Relaxed surfaces of CaMgBa4H12 (P-3m1)

Miller indices refer to the conventional cell with roughly a = 5.9 Å, c = 9.1 Å. A slab's termination, or an adsorbate's site, needn't be the most stable one. Unless it was free, the lattice is the bulk crystal's, which may come from another functional.

A (0001) slab (8 Ba, 2 Ca, 24 H and 2 Mg atoms), relaxed in r2SCAN with the first 18 atoms held:
36
Lattice="5.9325 0 0 -2.9662 5.1377 0 0 0 31.5231" pbc="T T F"
Ba 0 3.425 12.321
H 1.671 0.964 12.485
H 4.262 0.964 12.485
H 2.966 3.209 12.485
Ca 0 0 13.527
H 0 1.929 14.568
H -1.296 4.173 14.568
H 1.296 4.173 14.568
Ba 2.966 1.713 14.732
Ba 0 3.425 16.791
H 1.492 0.861 16.95
H 4.441 0.861 16.95
H 2.966 3.415 16.95
Mg 0 0 17.972
H 0 1.722 18.994
H -1.475 4.277 18.994
H 1.475 4.277 18.994
Ba 2.966 1.713 19.153
Ba 0 3.425 8.04
H 1.452 0.838 8.078
H 4.481 0.838 8.078
H 2.966 3.461 8.078
Mg 0 0 9.049
H 0 1.763 10.091
H -1.44 4.256 10.091
H 1.44 4.256 10.091
Ba 2.966 1.713 10.218
H 1.751 1.011 21.335
H 4.182 1.011 21.335
H 2.966 3.116 21.335
Ba 0 3.425 21.289
Ca 0 0 22.081
H 0 1.783 23.369
H -1.422 4.246 23.369
H 1.422 4.246 23.369
Ba 2.966 1.713 23.505

A (10-12) slab (16 Ba, 4 Ca, 48 H and 4 Mg atoms), relaxed in r2SCAN with the first 28 atoms held:
72
Lattice="5.9325 0 0 0 13.588 0 0 0 28.7226" pbc="T T F"
H 0 0.188 12.206
H 2.966 6.813 12.327
Ba 2.966 0.131 12.471
Ba 0 6.909 12.453
Mg 2.966 4.841 12.68
Ca 0 11.635 12.68
Ba 0 2.773 12.908
Ba 2.966 9.552 12.89
H 2.966 2.87 13.034
H 0 9.495 13.155
H 1.475 4.859 14.017
H 4.458 4.859 14.017
H 1.671 11.588 14.099
H 4.262 11.588 14.099
H 1.296 7.798 14.623
H 4.637 7.798 14.623
H 1.492 0.939 14.706
H 4.441 0.939 14.706
H 2.966 9.89 15.568
H 0 2.928 15.688
Ba 2.966 3.024 15.815
Ba 0 9.834 15.833
Mg 0 0.956 16.042
Ca 2.966 7.75 16.042
Ba 0 5.666 16.251
Ba 2.966 12.476 16.27
H 0 12.573 16.396
H 2.966 5.61 16.517
H 1.143 1.828 8.109
H 4.789 1.828 8.109
H 1.595 8.539 8.24
H 4.338 8.539 8.24
H 2.966 4.274 8.694
H 0 10.741 9.016
Ca 2.966 2.047 9.147
Ba 0 3.895 9.139
Mg 0 8.71 9.231
Ba 2.966 10.581 9.201
H 2.966 13.333 9.415
Ba 0 13.554 9.506
H 0 6.657 9.604
Ba 2.966 6.779 9.613
H 1.364 1.887 10.738
H 4.568 1.887 10.738
H 1.47 8.705 10.739
H 4.463 8.705 10.739
H 1.461 4.78 11.344
H 4.471 4.78 11.344
H 1.714 11.654 11.297
H 4.219 11.654 11.297
H 1.505 1.018 17.378
H 4.427 1.018 17.378
H 1.253 7.731 17.425
H 4.68 7.731 17.425
H 1.602 3.911 17.985
H 4.331 3.911 17.985
H 1.496 10.681 17.983
H 4.436 10.681 17.983
Ba 0 12.606 19.11
H 2.966 12.729 19.119
Ba 2.966 5.832 19.216
H 0 6.052 19.308
Ba 0 8.805 19.522
Mg 2.966 10.675 19.492
Ba 2.966 1.903 19.584
Ca 0 3.75 19.576
H 2.966 8.645 19.707
H 0 1.523 20.029
H 1.372 10.847 20.483
H 4.561 10.847 20.483
H 1.823 3.97 20.614
H 4.109 3.97 20.614

A (10-13) slab (20 Ba, 5 Ca, 60 H and 5 Mg atoms), relaxed in r2SCAN with the first 36 atoms held:
90
Lattice="5.9325 0 0 2.9662 17.7936 0 0 0 30.0522" pbc="T T F"
Ba 5.932 0.14 12.967
H 1.671 9.2 13.034
H 4.262 9.2 13.034
H 2.966 0.211 13.11
Mg 2.966 2.214 13.135
H 2.966 4.216 13.16
H 4.637 13.021 13.235
H 7.228 13.021 13.235
Ba 5.932 4.287 13.302
Ba 2.966 6.8 14.23
Ca 5.932 8.885 14.418
H 5.932 11.077 14.357
H 4.458 15.792 14.386
H 7.407 15.792 14.386
H 1.475 1.979 14.451
H 4.458 1.979 14.451
H 5.932 6.694 14.48
Ba 2.966 10.971 14.607
Ba 5.932 13.483 15.535
H 1.296 4.75 15.602
H 4.637 4.75 15.602
H 2.966 13.554 15.677
Mg 2.966 15.557 15.702
H 2.966 17.56 15.727
H 1.671 8.57 15.803
H 4.262 8.57 15.803
Ba 5.932 17.631 15.869
Ba 5.932 2.349 16.797
H 2.966 6.626 16.924
H 2.966 2.244 17.047
Ca 2.966 4.435 16.986
H 4.441 11.342 16.953
H 7.424 11.342 16.953
H 4.458 15.322 17.018
H 7.407 15.322 17.018
Ba 5.932 6.521 17.174
H 1.145 0.196 8.05
H 4.788 0.196 8.05
Ca 2.966 0.257 9.122
H 2.966 2.523 9.087
Ba 2.966 15.894 9.063
H 5.932 15.837 9.197
Ba 5.932 2.013 9.47
H 1.596 6.727 9.479
H 4.336 6.727 9.479
H 5.932 4.629 10.476
Ba 2.966 4.736 10.502
Mg 5.932 6.704 10.488
H 4.589 13.61 10.528
H 7.276 13.61 10.528
H 5.932 8.765 10.623
H 4.298 17.588 10.64
H 7.567 17.588 10.64
Ba 2.966 8.542 10.807
H 2.966 11.211 11.623
Ba 5.932 11.423 11.642
H 2.966 15.649 11.688
H 1.467 2.441 11.813
H 4.465 2.441 11.813
Ba 5.932 15.525 11.839
H 1.468 6.423 11.966
H 4.464 6.423 11.966
Ca 2.966 13.5 11.969
H 1.609 0.26 18.169
H 4.323 0.26 18.169
Ba 2.966 9.015 18.15
H 1.262 4.12 18.342
H 4.671 4.12 18.342
H 5.932 9.087 18.264
Mg 5.932 11.088 18.289
Ba 2.966 13.002 18.395
H 5.932 13.154 18.393
Ba 5.932 15.821 19.348
H 1.435 6.915 19.44
H 4.497 6.915 19.44
H 4.463 10.95 19.518
H 7.402 10.95 19.518
Ba 2.966 1.955 19.735
H 2.966 15.319 19.732
Ca 2.966 17.615 19.696
H 5.932 2.126 19.846
Ba 5.932 4.821 20.604
H 2.966 4.624 20.759
H 2.966 8.619 20.794
H 4.787 17.633 20.763
H 7.078 17.633 20.763
Mg 2.966 6.674 20.933
Ba 5.932 8.654 20.906
H 1.35 6.647 21.928
H 4.583 6.647 21.928

A (01-11) slab (12 Ba, 3 Ca, 36 H and 3 Mg atoms), relaxed in r2SCAN with the first 18 atoms held:
54
Lattice="5.9325 0 0 -2.9662 10.2687 0 0 0 27.4692" pbc="T T F"
H 1.296 1.186 12.348
H 4.637 1.186 12.348
H 2.966 6.396 12.441
Ba 0 6.254 12.512
Ca 2.966 2.571 12.662
Ba 2.966 9.156 12.813
H 0 9.014 12.884
H 1.296 3.955 12.976
H 4.637 3.955 12.976
Ba 0 2.384 14.748
H -1.492 7.674 14.652
H 1.492 7.674 14.652
H 2.966 2.634 14.854
H 0 5.078 14.92
Mg 0 8.99 14.887
Ba 2.966 5.328 15.025
H 1.475 0.037 15.121
H 4.458 0.037 15.121
H 0 4.219 7.791
H -1.233 8.949 8.05
H 1.233 8.949 8.05
Ca 2.966 10.181 8.067
Ba 2.966 3.699 8.278
H 2.966 6.361 8.455
Ba 0 6.77 8.536
H 1.468 1.557 8.553
H 4.465 1.557 8.553
Ba 0 10.106 10.147
H 1.503 5.066 10.221
H 4.429 5.066 10.221
H 0 0.01 10.279
H 2.966 2.515 10.468
Ba 0 2.705 10.548
Mg 2.966 6.414 10.459
H -1.454 7.695 10.673
H 1.454 7.695 10.673
H 1.708 3.823 16.828
H 4.225 3.823 16.828
Ba 2.966 8.827 16.934
H 0 8.942 16.892
H 0 1.327 17.138
Ca 0 5.109 17.218
Ba 2.966 1.465 17.29
H -1.631 6.564 17.541
H 1.631 6.564 17.541
H -1.619 10.157 18.872
H 1.619 10.157 18.872
Mg 0 1.386 19.032
Ba 2.966 4.839 19.201
H 1.474 2.546 19.313
H 4.458 2.546 19.313
Ba 0 8.062 19.366
H 0 5.434 19.483
H 2.966 7.418 19.891
